Relaxed structures from a DFT study of GaMe3 adsorbed on bare W(110)

They can include metastable forms and reference structures, such as a clean host or a free molecule. Learned potentials proposed many of the starting structures, and made any amorphous part.

A slab (C3GaH9W64), relaxed in r2SCAN+rVV10 with the first 32 atoms held:
77
Lattice="10.9511 0 0 -3.6504 10.3248 0 0 0 28" pbc="T T F"
W 0.913 1.291 5
W 3.65 1.291 5
W 6.388 1.291 5
W 9.126 1.291 5
W 0 3.872 5
W 2.738 3.872 5
W 5.476 3.872 5
W 8.213 3.872 5
W -0.913 6.453 5
W 1.825 6.453 5
W 4.563 6.453 5
W 7.301 6.453 5
W -1.825 9.034 5
W 0.913 9.034 5
W 3.65 9.034 5
W 6.388 9.034 5
W 0 0 7.235
W 2.738 0 7.235
W 5.476 0 7.235
W 8.213 0 7.235
W -0.913 2.581 7.235
W 1.825 2.581 7.235
W 4.563 2.581 7.235
W 7.301 2.581 7.235
W -1.825 5.162 7.235
W 0.913 5.162 7.235
W 3.65 5.162 7.235
W 6.388 5.162 7.235
W -2.738 7.744 7.235
W 0 7.744 7.235
W 2.738 7.744 7.235
W 5.476 7.744 7.235
W 0.929 1.281 9.496
W 3.632 1.301 9.5
W 6.387 1.29 9.476
W 9.126 1.291 9.474
W 0.016 3.859 9.481
W 2.744 3.869 9.48
W 5.487 3.88 9.458
W 8.217 3.873 9.472
W -0.912 6.448 9.465
W 1.825 6.454 9.471
W 4.561 6.457 9.478
W 7.302 6.455 9.48
W -1.828 9.03 9.466
W 0.902 9.045 9.485
W 3.646 9.036 9.477
W 6.382 9.036 9.473
W 5.5 0.002 11.636
W 8.205 -0.001 11.645
W 4.604 2.623 11.62
W 7.308 2.585 11.636
W 10.017 2.569 11.618
W -1.822 5.154 11.637
W 0.919 5.183 11.614
W 3.658 5.182 11.629
W 6.389 5.156 11.636
W 0.003 7.715 11.614
W 5.468 7.743 11.648
W 8.201 7.726 11.612
W 2.737 7.752 11.645
W 7.274 10.299 11.619
W 1.82 2.6 11.802
W -0.941 10.281 11.755
H 0.817 3.22 13.556
H -1.136 9.113 13.639
Ga 3.383 1.59 13.83
C 1.615 2.707 14.175
C -0.804 9.975 14.265
H 1.047 2.002 14.784
H 2.024 3.514 14.784
H 0.083 9.615 14.788
H 4.939 3.245 15.05
H -1.634 10.117 14.961
H 5.554 1.588 15.188
C 4.657 2.205 15.208
H 4.169 2.107 16.181

A slab (C3GaH9W64), relaxed in r2SCAN+rVV10 with the first 32 atoms held:
77
Lattice="10.9511 0 0 -3.6504 10.3248 0 0 0 28" pbc="T T F"
W 0.913 1.291 5
W 3.65 1.291 5
W 6.388 1.291 5
W 9.126 1.291 5
W 0 3.872 5
W 2.738 3.872 5
W 5.476 3.872 5
W 8.213 3.872 5
W -0.913 6.453 5
W 1.825 6.453 5
W 4.563 6.453 5
W 7.301 6.453 5
W -1.825 9.034 5
W 0.913 9.034 5
W 3.65 9.034 5
W 6.388 9.034 5
W 0 0 7.235
W 2.738 0 7.235
W 5.476 0 7.235
W 8.213 0 7.235
W -0.913 2.581 7.235
W 1.825 2.581 7.235
W 4.563 2.581 7.235
W 7.301 2.581 7.235
W -1.825 5.162 7.235
W 0.913 5.162 7.235
W 3.65 5.162 7.235
W 6.388 5.162 7.235
W -2.738 7.744 7.235
W 0 7.744 7.235
W 2.738 7.744 7.235
W 5.476 7.744 7.235
W 0.913 1.29 9.48
W 3.653 1.286 9.475
W 6.389 1.289 9.47
W 9.123 1.294 9.475
W -0.004 3.873 9.475
W 2.735 3.869 9.473
W 5.464 3.881 9.486
W 8.213 3.872 9.468
W 1.835 6.439 9.48
W -0.911 6.452 9.469
W 4.556 6.458 9.494
W 7.288 6.461 9.486
W -1.82 9.033 9.475
W 0.913 9.034 9.467
W 3.667 9.03 9.48
W 6.39 9.038 9.473
W 0.006 0.009 11.622
W 8.215 0.009 11.633
W 1.819 2.573 11.622
W 4.571 2.55 11.617
W 7.304 2.577 11.639
W 10.032 2.586 11.639
W 6.415 5.143 11.608
W -1.82 5.161 11.639
W 0.905 5.157 11.632
W -2.706 7.746 11.617
W 0.009 7.741 11.636
W 2.723 7.754 11.62
W -0.907 10.321 11.64
W 1.831 10.317 11.636
W 3.636 5.146 11.79
W 5.486 7.762 11.79
H 3.86 3.938 13.605
H 6.699 7.956 13.605
Ga 3.892 6.927 13.889
C 3.902 4.866 14.232
C 5.838 7.606 14.232
H 4.836 4.761 14.787
H 6.25 6.76 14.787
H 3.044 4.757 14.896
H 5.655 8.451 14.896
H 1.753 7.348 15.244
H 2.772 8.801 15.24
C 2.776 7.714 15.318
H 3.193 7.425 16.285

A slab (C3GaH9W64), relaxed in r2SCAN+rVV10 with the first 32 atoms held:
77
Lattice="10.9511 0 0 -3.6504 10.3248 0 0 0 28" pbc="T T F"
W 0.913 1.291 5
W 3.65 1.291 5
W 6.388 1.291 5
W 9.126 1.291 5
W 0 3.872 5
W 2.738 3.872 5
W 5.476 3.872 5
W 8.213 3.872 5
W -0.913 6.453 5
W 1.825 6.453 5
W 4.563 6.453 5
W 7.301 6.453 5
W -1.825 9.034 5
W 0.913 9.034 5
W 3.65 9.034 5
W 6.388 9.034 5
W 0 0 7.235
W 2.738 0 7.235
W 5.476 0 7.235
W 8.213 0 7.235
W -0.913 2.581 7.235
W 1.825 2.581 7.235
W 4.563 2.581 7.235
W 7.301 2.581 7.235
W -1.825 5.162 7.235
W 0.913 5.162 7.235
W 3.65 5.162 7.235
W 6.388 5.162 7.235
W -2.738 7.744 7.235
W 0 7.744 7.235
W 2.738 7.744 7.235
W 5.476 7.744 7.235
W 0.915 1.29 9.474
W 3.668 1.28 9.488
W 6.406 1.282 9.489
W 9.124 1.295 9.481
W 0.004 3.869 9.481
W 2.741 3.867 9.477
W 5.473 3.872 9.472
W 8.218 3.887 9.457
W 1.829 6.447 9.473
W -0.911 6.454 9.479
W 4.563 6.454 9.473
W 7.299 6.458 9.472
W -1.829 9.035 9.467
W 0.908 9.031 9.464
W 3.634 9.049 9.497
W 6.372 9.045 9.481
W 0.021 0.009 11.616
W -0.895 2.589 11.64
W 1.834 2.582 11.645
W 4.563 2.598 11.636
W 7.331 2.639 11.606
W 0.909 5.149 11.649
W 3.65 5.153 11.643
W 6.386 5.169 11.637
W 9.117 5.156 11.636
W -0.018 7.72 11.6
W 2.725 7.704 11.613
W 5.473 7.72 11.62
W 8.2 7.741 11.638
W -0.931 10.315 11.63
W 8.227 -0.001 11.79
W 1.786 10.298 11.776
H 5.417 9.542 13.606
Ga 6.829 1.161 13.802
C 1.419 10.017 14.082
H 0.341 10.199 14.149
H 1.597 8.948 14.228
C 4.683 10.114 14.24
H 4.162 9.342 14.809
H 8.971 0.395 14.886
H 5.432 0.154 15.018
H 7.432 3.201 15.202
C 6.678 2.421 15.307
H 5.693 2.889 15.301
H 6.831 1.897 16.252

A slab (C3GaH9W64), relaxed in r2SCAN+rVV10 with the first 32 atoms held:
77
Lattice="10.9511 0 0 -3.6504 10.3248 0 0 0 28" pbc="T T F"
W 0.913 1.291 5
W 3.65 1.291 5
W 6.388 1.291 5
W 9.126 1.291 5
W 0 3.872 5
W 2.738 3.872 5
W 5.476 3.872 5
W 8.213 3.872 5
W -0.913 6.453 5
W 1.825 6.453 5
W 4.563 6.453 5
W 7.301 6.453 5
W -1.825 9.034 5
W 0.913 9.034 5
W 3.65 9.034 5
W 6.388 9.034 5
W 0 0 7.235
W 2.738 0 7.235
W 5.476 0 7.235
W 8.213 0 7.235
W -0.913 2.581 7.235
W 1.825 2.581 7.235
W 4.563 2.581 7.235
W 7.301 2.581 7.235
W -1.825 5.162 7.235
W 0.913 5.162 7.235
W 3.65 5.162 7.235
W 6.388 5.162 7.235
W -2.738 7.744 7.235
W 0 7.744 7.235
W 2.738 7.744 7.235
W 5.476 7.744 7.235
W 0.916 1.296 9.475
W 3.658 1.298 9.454
W 6.398 1.286 9.485
W 9.139 1.29 9.478
W -0.007 3.876 9.486
W 2.736 3.875 9.472
W 5.475 3.871 9.472
W 8.206 3.866 9.476
W 4.552 6.45 9.477
W 7.301 6.438 9.462
W -0.91 6.451 9.491
W 1.814 6.455 9.481
W -1.821 9.037 9.479
W 0.918 9.036 9.482
W 3.647 9.034 9.485
W 6.379 9.041 9.474
W 2.775 0.026 11.645
W 1.809 2.586 11.631
W 4.562 2.576 11.616
W 7.299 2.603 11.635
W 10.038 2.553 11.631
W 3.655 5.185 11.637
W 6.414 5.176 11.634
W 5.5 7.721 11.631
W 8.147 7.71 11.625
W 5.456 0.01 11.656
W -1.813 5.177 11.691
W 0.939 5.156 11.655
W -0.052 7.758 11.728
W 2.758 7.753 11.672
W 4.573 10.307 11.681
W 7.289 10.307 11.693
C -0.253 5.946 13.384
C 3.034 9.466 13.357
Ga -1.954 9.177 13.656
H -1.225 5.564 13.795
H -0.186 6.986 13.803
H 2.991 8.421 13.768
H 4.001 9.868 13.767
H 0.539 5.368 13.912
H 2.24 10.022 13.906
C -2.003 8.868 15.588
H -1.994 7.798 15.803
H -2.917 9.298 15.998
H -1.143 9.338 16.067

The free adsorbate (C3GaH9), relaxed in r2SCAN+rVV10:
13
C3GaH9
Ga 0.006 -0.008 -0.007
C -1.476 1.215 -0.394
H -1.477 1.444 -1.464
H -1.391 2.161 0.142
H -2.443 0.764 -0.167
C -0.211 -1.933 -0.301
H -0.437 -2.415 0.655
H 0.705 -2.391 -0.677
H -1.029 -2.163 -0.984
C 1.693 0.71 0.687
H 2.029 1.558 0.086
H 1.54 1.09 1.702
H 2.492 -0.031 0.721

A slab (C3GaH9W64), relaxed in rev-vdW-DF2 with the first 32 atoms held:
77
Lattice="10.9873 0 0 -3.6624 10.3589 0 0 0 28.0924" pbc="T T F"
W 0.916 1.295 5.016
W 3.662 1.295 5.016
W 6.409 1.295 5.016
W 9.156 1.295 5.016
W 0 3.885 5.016
W 2.747 3.885 5.016
W 5.494 3.885 5.016
W 8.24 3.885 5.016
W -0.916 6.474 5.016
W 1.831 6.474 5.016
W 4.578 6.474 5.016
W 7.325 6.474 5.016
W -1.831 9.064 5.016
W 0.916 9.064 5.016
W 3.662 9.064 5.016
W 6.409 9.064 5.016
W 0 0 7.259
W 2.747 0 7.259
W 5.494 0 7.259
W 8.24 0 7.259
W -0.916 2.59 7.259
W 1.831 2.59 7.259
W 4.578 2.59 7.259
W 7.325 2.59 7.259
W -1.831 5.179 7.259
W 0.916 5.179 7.259
W 3.662 5.179 7.259
W 6.409 5.179 7.259
W -2.747 7.77 7.259
W 0 7.77 7.259
W 2.747 7.77 7.259
W 5.494 7.77 7.259
W 0.933 1.285 9.525
W 3.642 1.305 9.528
W 6.409 1.295 9.503
W 9.156 1.294 9.501
W 0.019 3.87 9.509
W 2.754 3.881 9.509
W 5.506 3.894 9.483
W 8.244 3.886 9.499
W -0.915 6.468 9.492
W 1.832 6.476 9.499
W 4.576 6.477 9.505
W 7.326 6.478 9.507
W -1.834 9.059 9.494
W 0.904 9.075 9.511
W 3.657 9.066 9.505
W 6.403 9.066 9.501
W 10.049 2.574 11.648
W 0.925 5.201 11.645
W 0.002 7.741 11.645
W 8.228 7.749 11.647
W 5.516 0.003 11.669
W 4.621 2.634 11.65
W 7.331 2.592 11.67
W -1.826 5.17 11.668
W 3.671 5.201 11.665
W 6.41 5.172 11.668
W 2.747 7.778 11.678
W 5.486 7.769 11.681
W 7.298 10.33 11.655
W 4.57 10.357 11.678
W 1.829 2.609 11.835
W -0.944 10.319 11.787
H 0.791 3.235 13.611
H -1.176 9.123 13.696
Ga 3.414 1.597 13.873
C 1.613 2.729 14.21
C -0.83 9.997 14.304
H 1.07 2.005 14.834
H 2.036 3.54 14.819
H 0.061 9.638 14.837
H -1.66 10.176 15.005
H 4.907 3.243 15.197
H 5.548 1.577 15.309
C 4.636 2.188 15.326
H 4.119 2.054 16.288

A slab (C3GaH9W64), relaxed in vdW-DF2 with the first 32 atoms held:
77
Lattice="11.2424 0 0 -3.7475 10.5994 0 0 0 28.7448" pbc="T T F"
W 0.937 1.325 5.133
W 3.747 1.325 5.133
W 6.558 1.325 5.133
W 9.369 1.325 5.133
W 0 3.975 5.133
W 2.811 3.975 5.133
W 5.622 3.975 5.133
W 8.431 3.975 5.133
W -0.937 6.625 5.133
W 1.873 6.625 5.133
W 4.684 6.625 5.133
W 7.495 6.625 5.133
W -1.874 9.274 5.133
W 0.937 9.274 5.133
W 3.747 9.274 5.133
W 6.558 9.274 5.133
W 0 0 7.428
W 2.811 0 7.428
W 5.622 0 7.428
W 8.431 0 7.428
W -0.937 2.65 7.428
W 1.873 2.65 7.428
W 4.684 2.65 7.428
W 7.495 2.65 7.428
W -1.874 5.299 7.428
W 0.937 5.299 7.428
W 3.747 5.299 7.428
W 6.558 5.299 7.428
W -2.811 7.95 7.428
W 0 7.95 7.428
W 2.811 7.95 7.428
W 5.622 7.95 7.428
W 0.944 1.312 9.726
W 6.557 1.326 9.73
W 9.367 1.326 9.726
W 0.015 3.969 9.742
W 2.804 3.974 9.745
W 5.624 3.976 9.711
W 8.433 3.979 9.717
W -0.925 6.617 9.732
W 1.868 6.632 9.723
W 4.685 6.628 9.726
W 7.497 6.626 9.73
W -1.874 9.269 9.719
W 0.931 9.276 9.731
W 3.744 9.278 9.732
W 6.553 9.273 9.731
W 3.733 1.329 9.754
W 0.001 0.003 11.931
W 7.491 2.645 11.934
W 10.266 2.626 11.916
W 3.78 5.33 11.908
W 6.565 5.294 11.936
W 9.35 5.289 11.939
W 0.01 7.931 11.934
W -2.805 7.956 11.935
W 2.804 7.965 11.946
W 2.788 0.011 11.991
W 4.693 2.683 11.978
W 0.919 5.278 12.008
W 5.623 7.96 11.952
W 1.885 10.592 11.963
W 4.671 10.594 11.957
W 1.869 2.693 12.063
C 1.321 3.865 14.049
Ga 3.858 1.239 14.224
H 0.932 4.914 14.168
H 0.565 3.266 14.563
H 2.242 3.868 14.633
H 5.279 3.424 14.989
H -1.488 9.763 14.957
C 4.825 2.559 15.467
C -0.927 10.552 15.451
H 2.139 0.577 16.034
H 5.604 1.975 15.963
H -0.176 10.108 16.109
H 4.09 2.888 16.205

A slab (C3GaH9W64), relaxed in rev-vdW-DF2 with the first 32 atoms held:
77
Lattice="10.9873 0 0 -3.6624 10.3589 0 0 0 28.0924" pbc="T T F"
W 0.916 1.295 5.016
W 3.662 1.295 5.016
W 6.409 1.295 5.016
W 9.156 1.295 5.016
W 0 3.885 5.016
W 2.747 3.885 5.016
W 5.494 3.885 5.016
W 8.24 3.885 5.016
W -0.916 6.474 5.016
W 1.831 6.474 5.016
W 4.578 6.474 5.016
W 7.325 6.474 5.016
W -1.831 9.064 5.016
W 0.916 9.064 5.016
W 3.662 9.064 5.016
W 6.409 9.064 5.016
W 0 0 7.259
W 2.747 0 7.259
W 5.494 0 7.259
W 8.24 0 7.259
W -0.916 2.59 7.259
W 1.831 2.59 7.259
W 4.578 2.59 7.259
W 7.325 2.59 7.259
W -1.831 5.179 7.259
W 0.916 5.179 7.259
W 3.662 5.179 7.259
W 6.409 5.179 7.259
W -2.747 7.77 7.259
W 0 7.77 7.259
W 2.747 7.77 7.259
W 5.494 7.77 7.259
W 0.919 1.3 9.503
W 3.671 1.302 9.481
W 6.42 1.29 9.514
W 9.17 1.293 9.506
W -0.008 3.89 9.516
W 2.745 3.888 9.502
W 5.492 3.884 9.501
W 8.233 3.879 9.503
W -0.913 6.473 9.517
W 1.82 6.476 9.508
W 4.567 6.471 9.505
W 7.326 6.458 9.488
W -1.827 9.066 9.506
W 0.921 9.067 9.509
W 3.659 9.064 9.51
W 6.398 9.071 9.502
W 2.782 0.023 11.678
W 5.468 0.014 11.687
W 1.816 2.595 11.664
W 4.576 2.586 11.65
W 7.324 2.61 11.668
W 10.069 2.562 11.664
W -1.821 5.198 11.722
W 0.949 5.17 11.686
W 3.667 5.203 11.673
W 6.435 5.191 11.668
W 5.519 7.744 11.663
W 8.176 7.74 11.659
W 2.769 7.78 11.702
W 4.588 10.338 11.714
W 7.31 10.345 11.724
W -0.054 7.78 11.752
C -0.252 5.966 13.418
C 3.033 9.503 13.395
Ga -1.995 9.233 13.717
H -1.233 5.58 13.829
H -0.189 7.017 13.834
H 2.99 8.448 13.806
H 4.007 9.908 13.807
H 0.543 5.389 13.958
H 2.234 10.061 13.951
C -2.014 8.907 15.667
H -2.238 7.85 15.866
H -1.039 9.163 16.101
H -2.79 9.531 16.13

A slab (C3GaH9W64), relaxed in vdW-DF2 with the first 32 atoms held:
77
Lattice="11.2424 0 0 -3.7475 10.5994 0 0 0 28.7448" pbc="T T F"
W 0.937 1.325 5.133
W 3.747 1.325 5.133
W 6.558 1.325 5.133
W 9.369 1.325 5.133
W 0 3.975 5.133
W 2.811 3.975 5.133
W 5.622 3.975 5.133
W 8.431 3.975 5.133
W -0.937 6.625 5.133
W 1.873 6.625 5.133
W 4.684 6.625 5.133
W 7.495 6.625 5.133
W -1.874 9.274 5.133
W 0.937 9.274 5.133
W 3.747 9.274 5.133
W 6.558 9.274 5.133
W 0 0 7.428
W 2.811 0 7.428
W 5.622 0 7.428
W 8.431 0 7.428
W -0.937 2.65 7.428
W 1.873 2.65 7.428
W 4.684 2.65 7.428
W 7.495 2.65 7.428
W -1.874 5.299 7.428
W 0.937 5.299 7.428
W 3.747 5.299 7.428
W 6.558 5.299 7.428
W -2.811 7.95 7.428
W 0 7.95 7.428
W 2.811 7.95 7.428
W 5.622 7.95 7.428
W 0.943 1.33 9.727
W 3.759 1.331 9.703
W 6.567 1.319 9.738
W 9.382 1.32 9.732
W -0.006 3.981 9.739
W 2.806 3.981 9.725
W 5.619 3.975 9.725
W 8.426 3.97 9.729
W -0.934 6.622 9.744
W 1.864 6.625 9.736
W 4.674 6.621 9.727
W 7.497 6.609 9.713
W -1.871 9.277 9.731
W 0.939 9.279 9.738
W 3.742 9.276 9.738
W 6.548 9.281 9.725
W 4.684 2.643 11.921
W 10.303 2.619 11.934
W 1.857 2.659 11.932
W 7.495 2.672 11.939
W 3.744 5.328 11.942
W 6.583 5.311 11.941
W 5.644 7.924 11.933
W 8.368 7.915 11.94
W 2.858 0.017 11.959
W 5.604 0.016 11.971
W -1.874 5.314 11.993
W 0.955 5.292 11.977
W -0.05 7.966 12.009
W 2.836 7.957 11.969
W 4.707 10.582 11.989
W 7.471 10.585 11.998
C 3.041 9.767 13.817
C -0.212 6.024 13.854
Ga -2.054 9.492 14.05
H -1.199 5.65 14.203
H -0.156 7.061 14.239
H 3.005 8.717 14.181
H 4.013 10.156 14.19
H 0.541 5.447 14.418
H 2.268 10.306 14.391
C -2.09 9.119 16.036
H -2.006 8.045 16.208
H -3.034 9.478 16.448
H -1.26 9.634 16.521
